Relaxed structures from a DFT study of MoO2Cl2 adsorbed on hydroxylated hexagonal La2O3(0001), with 10.0 OH per nm²

They can include metastable forms and reference structures, such as a clean host or a free molecule. Learned potentials proposed many of the starting structures, and made any amorphous part.

A slab (Cl2H12La36MoO62), relaxed in r2SCAN+rVV10 with the first 45 atoms held:
113
Lattice="11.7859 0 0 -5.893 10.2069 0 0 0 33" pbc="T T F"
O 1.963 1.134 5
O 5.891 1.134 5
O 9.82 1.134 5
O -0.001 4.536 5
O 3.927 4.536 5
O 7.856 4.536 5
O -1.966 7.938 5
O 1.963 7.938 5
O 5.891 7.938 5
La -0.001 2.267 5.603
La 3.928 2.267 5.603
La 7.856 2.267 5.603
La -1.965 5.67 5.603
La 1.963 5.67 5.603
La 5.892 5.67 5.603
La -3.93 9.072 5.603
La -0.001 9.072 5.603
La 3.928 9.072 5.603
O 3.926 0 7.106
O 7.855 0 7.106
O 11.784 0 7.106
O 1.962 3.402 7.106
O 5.891 3.402 7.106
O 9.82 3.402 7.106
O -0.002 6.805 7.106
O 3.926 6.805 7.106
O 7.855 6.805 7.106
La 1.96 1.131 8.585
La 5.888 1.131 8.585
La 9.817 1.131 8.585
La -0.005 4.533 8.585
La 3.924 4.533 8.585
La 7.853 4.533 8.585
La -1.969 7.936 8.585
La 1.96 7.936 8.585
La 5.888 7.936 8.585
O -0.004 2.265 9.241
O 3.924 2.265 9.241
O 7.853 2.265 9.241
O -1.968 5.668 9.241
O 1.96 5.668 9.241
O 5.889 5.668 9.241
O -3.933 9.07 9.241
O -0.004 9.07 9.241
O 3.924 9.07 9.241
O 5.899 1.043 11.025
O 9.888 1.173 11.037
O 5.877 7.947 10.952
O 1.9 1.166 11.054
O 3.975 4.559 11.074
O 7.791 4.574 11.099
O -1.935 7.906 11.118
O 1.909 7.889 11.133
O 0.012 4.552 11.262
La 3.921 2.218 11.683
La 7.881 2.229 11.688
La -2.043 5.642 11.732
La 5.877 5.789 11.704
La -3.995 9.09 11.748
La -0.01 9.068 11.665
La 3.966 9.105 11.743
La -0.007 2.232 11.818
La 2.062 5.631 11.768
O 5.912 2.783 13.214
O 5.888 9.887 13.172
O 9.3 3.255 13.316
O -4.079 7.147 13.254
O 3.969 7.24 13.296
O 8.114 0.253 13.433
O 2.591 3.197 13.371
O 3.702 0.218 13.464
H 5.845 3.68 13.636
O 0.026 8.7 14.046
O 5.808 5.206 14.145
O -1.686 5.907 14.095
O 1.673 5.76 14.16
O -0.001 2.363 14.389
La 5.902 0.799 14.69
La 8.02 4.773 14.704
La 5.869 7.81 14.713
La 2.054 1.392 14.835
La 9.758 1.354 14.813
La 3.708 4.606 14.942
La 2.075 7.918 14.895
La -2.042 8.028 14.964
La -0.073 4.63 15.169
O 4.113 9.286 15.634
O 7.646 2.285 15.719
O 4.287 2.326 15.781
O -4.238 9.432 15.804
O -3.885 6.77 16.167
O 3.856 6.592 16.269
O -0.049 6.843 16.284
O 1.808 3.555 16.38
O -2.229 3.877 16.507
H 4.06 9.39 16.595
O -1.19 9.708 16.576
H 4.491 2.305 16.725
H -4.145 8.997 16.659
O 1.298 9.531 16.719
H 0.301 9.55 16.94
O 6.701 4.392 17.033
H 7.73 6.353 17.019
H 3.948 6.692 17.22
H -0.024 7.149 17.195
H 1.998 3.478 17.319
H 1.806 10.079 17.345
H -1.625 10.192 17.282
H -1.928 4.172 17.378
Mo 7.53 2.929 17.457
Cl 9.426 1.084 17.888
O 6.326 1.913 18.11
Cl 8.559 3.869 19.375

A slab (Cl2H12La36MoO62), relaxed in r2SCAN+rVV10 with the first 45 atoms held:
113
Lattice="11.7859 0 0 -5.893 10.2069 0 0 0 33" pbc="T T F"
O 1.963 1.134 5
O 5.891 1.134 5
O 9.82 1.134 5
O -0.001 4.536 5
O 3.927 4.536 5
O 7.856 4.536 5
O -1.966 7.938 5
O 1.963 7.938 5
O 5.891 7.938 5
La -0.001 2.267 5.603
La 3.928 2.267 5.603
La 7.856 2.267 5.603
La -1.965 5.67 5.603
La 1.963 5.67 5.603
La 5.892 5.67 5.603
La -3.93 9.072 5.603
La -0.001 9.072 5.603
La 3.928 9.072 5.603
O 3.926 0 7.106
O 7.855 0 7.106
O 11.784 0 7.106
O 1.962 3.402 7.106
O 5.891 3.402 7.106
O 9.82 3.402 7.106
O -0.002 6.805 7.106
O 3.926 6.805 7.106
O 7.855 6.805 7.106
La 1.96 1.131 8.585
La 5.888 1.131 8.585
La 9.817 1.131 8.585
La -0.005 4.533 8.585
La 3.924 4.533 8.585
La 7.853 4.533 8.585
La -1.969 7.936 8.585
La 1.96 7.936 8.585
La 5.888 7.936 8.585
O -0.004 2.265 9.241
O 3.924 2.265 9.241
O 7.853 2.265 9.241
O -1.968 5.668 9.241
O 1.96 5.668 9.241
O 5.889 5.668 9.241
O -3.933 9.07 9.241
O -0.004 9.07 9.241
O 3.924 9.07 9.241
O 1.87 1.117 11.029
O 5.886 1.098 10.969
O 4.01 4.512 11.001
O 9.905 1.079 11.081
O 7.817 4.54 11.075
O -1.945 7.936 11.097
O 5.89 8.031 11.051
O 1.905 7.928 11.176
O -0.048 4.59 11.357
La 3.911 2.225 11.672
La 7.872 2.214 11.72
La -0.006 2.291 11.698
La 2.109 5.616 11.728
La 3.889 9.018 11.747
La -3.871 9.053 11.71
La -0.019 9.156 11.704
La -2.132 5.678 11.801
La 5.887 5.757 11.755
O 3.993 6.703 13.033
O -4.016 7.1 13.125
O 5.889 2.826 13.198
O 3.718 0.268 13.282
O 7.843 0.258 13.297
O 2.395 3.326 13.259
O 9.396 3.207 13.373
H 5.904 3.657 13.747
O -0.092 8.629 14.035
O 0.082 1.833 14.059
O 1.527 5.919 14.084
O -1.72 5.803 14.23
O 4.36 9.221 14.178
O 5.965 5.133 14.397
La -0.012 4.292 14.602
La 2.127 8.068 14.6
La 5.898 0.798 14.794
La 9.775 1.187 14.849
La 3.622 4.729 14.785
La 2.249 1.403 14.897
La 5.834 7.512 14.862
La -2.164 7.999 14.885
La 8.172 4.531 15.019
O -4.351 9.297 15.051
O 4.395 2.602 15.706
O 7.606 2.259 15.83
H -4.561 9.431 15.995
O 1.785 3.733 16.148
O 3.723 6.774 16.062
O -1.619 3.498 16.243
O -1.858 10.079 16.207
O 7.965 6.615 16.253
O 1.293 9.543 16.366
H 7.836 2.063 16.747
H 4.285 2.466 16.654
O -0.25 7.456 16.729
H 0.301 8.296 16.793
H 1.587 3.433 17.042
H 3.636 6.933 17.013
H -1.43 3.177 17.131
H 7.687 6.927 17.122
H 1.902 9.821 17.062
H -1.818 10.064 17.167
O 9.68 0.449 17.297
O 5.837 8.407 17.318
Cl 0.821 1.1 17.457
H -0.227 7.043 17.596
Mo 4.809 9.526 18.219
Cl 3.122 8.044 18.898
O 5.353 10.011 19.747

A slab (Cl2H12La36MoO62), relaxed in r2SCAN+rVV10 with the first 45 atoms held:
113
Lattice="11.7859 0 0 -5.893 10.2069 0 0 0 33" pbc="T T F"
O 1.963 1.134 5
O 5.891 1.134 5
O 9.82 1.134 5
O -0.001 4.536 5
O 3.927 4.536 5
O 7.856 4.536 5
O -1.966 7.938 5
O 1.963 7.938 5
O 5.891 7.938 5
La -0.001 2.267 5.603
La 3.928 2.267 5.603
La 7.856 2.267 5.603
La -1.965 5.67 5.603
La 1.963 5.67 5.603
La 5.892 5.67 5.603
La -3.93 9.072 5.603
La -0.001 9.072 5.603
La 3.928 9.072 5.603
O 3.926 0 7.106
O 7.855 0 7.106
O 11.784 0 7.106
O 1.962 3.402 7.106
O 5.891 3.402 7.106
O 9.82 3.402 7.106
O -0.002 6.805 7.106
O 3.926 6.805 7.106
O 7.855 6.805 7.106
La 1.96 1.131 8.585
La 5.888 1.131 8.585
La 9.817 1.131 8.585
La -0.005 4.533 8.585
La 3.924 4.533 8.585
La 7.853 4.533 8.585
La -1.969 7.936 8.585
La 1.96 7.936 8.585
La 5.888 7.936 8.585
O -0.004 2.265 9.241
O 3.924 2.265 9.241
O 7.853 2.265 9.241
O -1.968 5.668 9.241
O 1.96 5.668 9.241
O 5.889 5.668 9.241
O -3.933 9.07 9.241
O -0.004 9.07 9.241
O 3.924 9.07 9.241
O 5.881 1.032 11.013
O 1.906 1.183 11.022
O 9.87 1.18 11.033
O 5.881 7.938 10.955
O 3.982 4.566 11.086
O 7.778 4.576 11.081
O 0.007 4.558 11.246
O -1.911 7.878 11.161
O 1.935 7.899 11.156
La 3.916 2.22 11.667
La 7.853 2.222 11.692
La -2.046 5.602 11.744
La 5.879 5.784 11.726
La -3.991 9.115 11.708
La 0.006 9.064 11.678
La 3.999 9.125 11.748
La -0.016 2.223 11.819
La 2.05 5.625 11.765
O 5.998 10.004 13.099
O 5.849 2.74 13.204
O 2.533 3.209 13.321
O 9.218 3.285 13.303
O -4.04 7.199 13.297
O 4.066 7.266 13.287
O 3.632 0.104 13.431
O 8.091 0.286 13.465
H 5.89 3.61 13.675
O -1.643 5.906 14.136
O 0.031 8.67 14.076
O 5.864 5.173 14.218
O 1.759 5.811 14.163
O -0.078 2.451 14.376
La 1.929 1.368 14.727
La -2.169 8.062 14.723
La 5.912 0.784 14.757
La 8.085 4.719 14.825
La 5.892 7.772 14.755
La 9.668 1.492 14.913
La 3.709 4.566 14.906
La 2.154 7.983 14.884
La 0.006 4.696 15.25
O 7.452 2.477 15.628
O 4.297 9.422 15.61
O 4.123 2.18 15.676
O -4.165 9.419 15.789
O 3.968 6.62 16.199
O 7.893 6.697 16.214
O 1.85 3.591 16.394
O -1.937 3.744 16.366
O 0.284 7.001 16.478
O 1.507 9.823 16.519
H 4.355 2.155 16.621
H 7.292 2.419 16.585
H 4.239 9.229 16.561
H -4.021 9.144 16.7
H -0.507 8.496 16.85
O -1.202 9.219 16.805
H 3.902 6.904 17.119
H 9.603 3.363 17.217
H -3.82 6.69 17.172
H 2.114 3.377 17.292
H 0.501 6.803 17.397
H -0.972 9.899 17.47
O 9.104 1.345 17.915
Mo 2.266 10.124 18.109
Cl 5.86 1.576 18.167
O 3.413 8.84 18.16
Cl 1.322 9.629 20.156
